Relaxed structures: Hg0.375Mg0.625Se/CdS on InP(001)

Each layer is strained to the substrate's lattice, and an alloy is one quasirandom cell.

A superlattice of the two layers (Cd24Hg9Mg15S24Se24), relaxed in r2SCAN:
96
Lattice="8.3226 0 0 0 8.3226 0 0 0 36.0817" pbc="T T T"
Mg 4.161 0.002 0.728
Mg 0 4.163 0.78
Mg 4.161 4.187 0.754
Hg 0 8.283 0.814
Se 2.087 4.271 2.244
Se 6.235 4.271 2.244
Se 2.175 8.254 2.329
Se 6.147 8.254 2.329
Hg 2.104 2.13 3.809
Hg 6.223 2.13 3.808
Mg 2.098 6.231 3.889
Mg 6.223 6.231 3.889
Se 8.322 6.24 5.338
Se 0.001 2.093 5.428
Se 4.16 6.164 5.396
Se 4.163 2.149 5.496
Mg 4.161 4.193 7.009
Hg 0.001 8.303 7.021
Hg 4.162 8.298 6.996
Hg 0 4.193 7.057
Se 2.168 4.16 8.598
Se 6.154 4.161 8.597
Se 2.085 8.314 8.671
Se 6.239 8.314 8.671
Mg 2.101 2.098 10.109
Mg 6.221 2.098 10.109
Mg 2.105 6.215 10.106
Mg 6.217 6.215 10.106
Se 0 6.119 11.535
Se 4.161 2.094 11.641
Se -0.001 2.15 11.567
Se 4.161 6.24 11.625
Mg 4.161 0 13.106
Mg 4.161 4.173 13.137
Hg 0 8.282 13.092
Mg 0 4.147 13.158
Se 2.083 4.252 14.624
Se 6.239 4.252 14.624
Se 2.146 8.247 14.67
Se 6.176 8.246 14.67
Hg 2.09 2.102 16.184
Hg 6.237 2.101 16.182
Mg 2.082 6.232 16.246
Mg 6.239 6.232 16.246
Se -0.001 6.242 17.717
Se 4.16 6.238 17.726
Se 0.001 2.085 17.826
Se 4.163 2.091 17.847
Cd 0 4.198 19.389
Cd 4.161 4.204 19.407
Cd 0 8.289 19.384
Cd 4.161 8.287 19.39
S 2.076 4.179 20.862
S 6.247 4.179 20.863
S 2.079 8.308 20.856
S 6.244 8.308 20.856
Cd 2.08 2.08 22.305
Cd 6.243 2.08 22.305
Cd 2.08 6.245 22.343
Cd 6.243 6.245 22.343
S 0 2.082 23.773
S 4.161 2.082 23.773
S 0 6.243 23.8
S 4.161 6.243 23.798
Cd 0 0.009 25.247
Cd 4.161 0.009 25.248
Cd 0 4.154 25.249
Cd 4.161 4.155 25.249
S 2.08 0.002 26.709
S 6.243 0.002 26.709
S 2.08 4.161 26.713
S 6.243 4.161 26.713
Cd 2.077 2.08 28.172
Cd 6.245 2.08 28.172
Cd 2.078 6.245 28.173
Cd 6.245 6.245 28.173
S 0 2.079 29.639
S 4.161 2.074 29.627
S 0 6.248 29.644
S 4.161 6.252 29.634
Cd 0 0.006 31.111
Cd 4.161 0.006 31.104
Cd 0 4.161 31.1
Cd 4.161 4.159 31.075
S 2.091 4.153 32.548
S 6.231 4.153 32.548
S 2.083 0.013 32.575
S 6.239 0.013 32.575
Cd 2.09 2.092 34.041
Cd 6.232 2.092 34.041
Cd 2.096 6.237 34.004
Cd 6.227 6.237 34.004
S 0 6.151 35.437
S 0 2.137 35.495
S 4.161 2.098 35.541
S 4.161 6.252 35.499
